Relaxed crystal structures

RbAu3Se2 (P-3m1), relaxed in r2SCANh:
{"group": "P-3m1", "cell": {"a": 6.22, "c": 5.388}, "sites": [["Rb", "1a", 0, 0, 0], ["Au", "3f", 0.5, 0, 0.5], ["Se", "2d", "1/3", "2/3", 0.1899]]}

RbAgZn2Se3 (P42/mmc), relaxed in r2SCAN:
{"group": "P4_2/mmc", "cell": {"a": 7.177, "c": 7.229}, "sites": [["Rb", "2c", 0, 0.5, 0], ["Ag", "2e", 0, 0, 0.25], ["Zn", "4k", 0.2438, 0.5, 0.5], ["Se", "2f", 0.5, 0.5, 0.25], ["Se", "4j", 0.2627, 0, 0]]}

RbInSn2Se6 (P1), relaxed in r2SCAN:
{"group": "P1", "cell": {"a": 7.03, "b": 6.955, "c": 7.068, "alpha": 98.8, "beta": 100.9, "gamma": 100.88}, "sites": [["Rb", "1a", 0, 0, 0], ["In", "1a", 0.1812, 0.4667, 0.5967], ["Sn", "1a", 0.5967, 0.1905, 0.4606], ["Sn", "1a", 0.4481, 0.6151, 0.1725], ["Se", "1a", 0.4257, 0.7533, 0.8605], ["Se", "1a", 0.8612, 0.4199, 0.7362], ["Se", "1a", 0.7327, 0.8723, 0.4169], ["Se", "1a", 0.5579, 0.2836, 0.1202], ["Se", "1a", 0.1098, 0.562, 0.2527], ["Se", "1a", 0.2632, 0.1162, 0.5487]]}

RbTlSn2Se6 (P1), relaxed in r2SCAN:
{"group": "P1", "cell": {"a": 7.054, "b": 6.949, "c": 7.133, "alpha": 98.14, "beta": 101.53, "gamma": 100.82}, "sites": [["Rb", "1a", 0, 0, 0], ["Tl", "1a", 0.1815, 0.4656, 0.5958], ["Sn", "1a", 0.5945, 0.1845, 0.459], ["Sn", "1a", 0.4494, 0.6146, 0.172], ["Se", "1a", 0.4291, 0.7595, 0.8648], ["Se", "1a", 0.8534, 0.4125, 0.7366], ["Se", "1a", 0.7326, 0.868, 0.4181], ["Se", "1a", 0.5611, 0.2843, 0.1226], ["Se", "1a", 0.1083, 0.5585, 0.2407], ["Se", "1a", 0.2595, 0.1028, 0.5377]]}

RbTlPb2Se6 (P1), relaxed in r2SCAN:
{"group": "P1", "cell": {"a": 7.103, "b": 7.057, "c": 7.123, "alpha": 98.96, "beta": 100.4, "gamma": 100.59}, "sites": [["Rb", "1a", 0, 0, 0], ["Tl", "1a", 0.1691, 0.4662, 0.5962], ["Pb", "1a", 0.5909, 0.1845, 0.4683], ["Pb", "1a", 0.4465, 0.6112, 0.1673], ["Se", "1a", 0.4184, 0.7621, 0.851], ["Se", "1a", 0.8544, 0.4171, 0.7571], ["Se", "1a", 0.7417, 0.8654, 0.4184], ["Se", "1a", 0.5547, 0.2688, 0.1126], ["Se", "1a", 0.0925, 0.5506, 0.2407], ["Se", "1a", 0.2393, 0.1033, 0.5416]]}

RbPaSe3 (Pm-3m), relaxed in r2SCAN:
{"group": "Pm-3m", "cell": {"a": 5.494}, "sites": [["Rb", "1a", 0, 0, 0], ["Pa", "1b", 0.5, 0.5, 0.5], ["Se", "3c", 0, 0.5, 0.5]]}

RbPaSe3 (Pnma), relaxed in r2SCAN:
{"group": "Pnma", "cell": {"a": 7.735, "b": 10.95, "c": 7.75}, "sites": [["Rb", "4c", 0.0122, 0.25, 0.9982], ["Pa", "4b", 0, 0, 0.5], ["Se", "4c", 0.4985, 0.25, 0.036], ["Se", "8d", 0.2696, 0.0183, 0.7305]]}

RbInSn2Se6 (P1), relaxed in r2SCAN:
{"group": "P1", "cell": {"a": 7.052, "b": 13.981, "c": 7.004, "alpha": 99.81, "beta": 99.82, "gamma": 101}, "sites": [["Rb", "1a", 0, 0, 0], ["Rb", "1a", -0.009, 0.4872, -0.0017], ["In", "1a", 0.1738, 0.2251, 0.6007], ["Sn", "1a", 0.167, 0.7215, 0.6068], ["Sn", "1a", 0.5896, 0.0884, 0.4612], ["In", "1a", 0.5907, 0.5864, 0.4634], ["Sn", "1a", 0.4491, 0.301, 0.1804], ["Sn", "1a", 0.4468, 0.7941, 0.1784], ["Se", "1a", 0.4236, 0.3664, 0.8634], ["Se", "1a", 0.4102, 0.8657, 0.8637], ["Se", "1a", 0.8531, 0.2001, 0.7426], ["Se", "1a", 0.8561, 0.7126, 0.7426], ["Se", "1a", 0.7297, 0.4266, 0.4223], ["Se", "1a", 0.7254, 0.9293, 0.4124], ["Se", "1a", 0.5509, 0.1326, 0.1193], ["Se", "1a", 0.5433, 0.63, 0.114], ["Se", "1a", 0.1088, 0.2751, 0.2596], ["Se", "1a", 0.1074, 0.7727, 0.2701], ["Se", "1a", 0.2554, 0.0499, 0.5496], ["Se", "1a", 0.2486, 0.5526, 0.5613]]}

CsRbPa2Se6 (Fm-3m), relaxed in r2SCAN:
{"group": "Fm-3m", "cell": {"a": 11.016}, "sites": [["Rb", "4a", 0, 0, 0], ["Cs", "4b", 0.5, 0.5, 0.5], ["Pa", "8c", 0.25, 0.25, 0.25], ["Se", "24d", 0, 0.25, 0.25]]}

CsRbPa2Se6 (P21/m), relaxed in r2SCAN:
{"group": "P2_1/m", "cell": {"a": 9.919, "b": 4.262, "c": 16.342, "beta": 90.75}, "sites": [["Rb", "2e", 0.4456, 0.25, 0.8233], ["Cs", "2e", 0.9391, 0.25, 0.6791], ["Pa", "2e", 0.1729, 0.25, 0.0527], ["Pa", "2e", 0.6631, 0.25, 0.4403], ["Se", "2e", 0.2793, 0.25, 0.1982], ["Se", "2e", 0.7587, 0.25, 0.2936], ["Se", "2e", 0.1824, 0.25, 0.5022], ["Se", "2e", 0.6792, 0.25, 0.0086], ["Se", "2e", 0.0093, 0.25, 0.9054], ["Se", "2e", 0.5239, 0.25, 0.5952]]}

CsRbPa2Se6 (P4/mmm), relaxed in r2SCAN:
{"group": "P4/mmm", "cell": {"a": 5.508, "c": 11.012}, "sites": [["Rb", "1a", 0, 0, 0], ["Cs", "1b", 0, 0, 0.5], ["Pa", "2h", 0.5, 0.5, 0.2492], ["Se", "1c", 0.5, 0.5, 0], ["Se", "1d", 0.5, 0.5, 0.5], ["Se", "4i", 0, 0.5, 0.2471]]}

CsRbPa2Se6 (Amm2), relaxed in r2SCAN:
{"group": "Amm2", "cell": {"a": 10.723, "b": 4.197, "c": 14.814}, "sites": [["Rb", "2a", 0, 0, 0.255], ["Cs", "2b", 0.5, 0, 0.7375], ["Pa", "4c", 0.2481, 0, -0.0048], ["Se", "2a", 0, 0, 0.9479], ["Se", "2b", 0.5, 0, 0.035], ["Se", "4c", 0.2031, 0, 0.6152], ["Se", "4c", 0.2879, 0, 0.3751]]}

CsRbPa2Se6 (Fm-3m), relaxed in r2SCANh:
{"group": "Fm-3m", "cell": {"a": 10.984}, "sites": [["Rb", "4a", 0, 0, 0], ["Cs", "4b", 0.5, 0.5, 0.5], ["Pa", "8c", 0.25, 0.25, 0.25], ["Se", "24d", 0, 0.25, 0.25]]}

CsRbPa2Se6 (Amm2), relaxed in r2SCANh:
{"group": "Amm2", "cell": {"a": 10.69, "b": 4.18, "c": 14.821}, "sites": [["Rb", "2a", 0, 0, 0.255], ["Cs", "2b", 0.5, 0, 0.737], ["Pa", "4c", 0.2481, 0, 0.9949], ["Se", "2a", 0, 0, 0.9475], ["Se", "2b", 0.5, 0, 0.0348], ["Se", "4c", 0.2031, 0, 0.6147], ["Se", "4c", 0.2881, 0, 0.375]]}
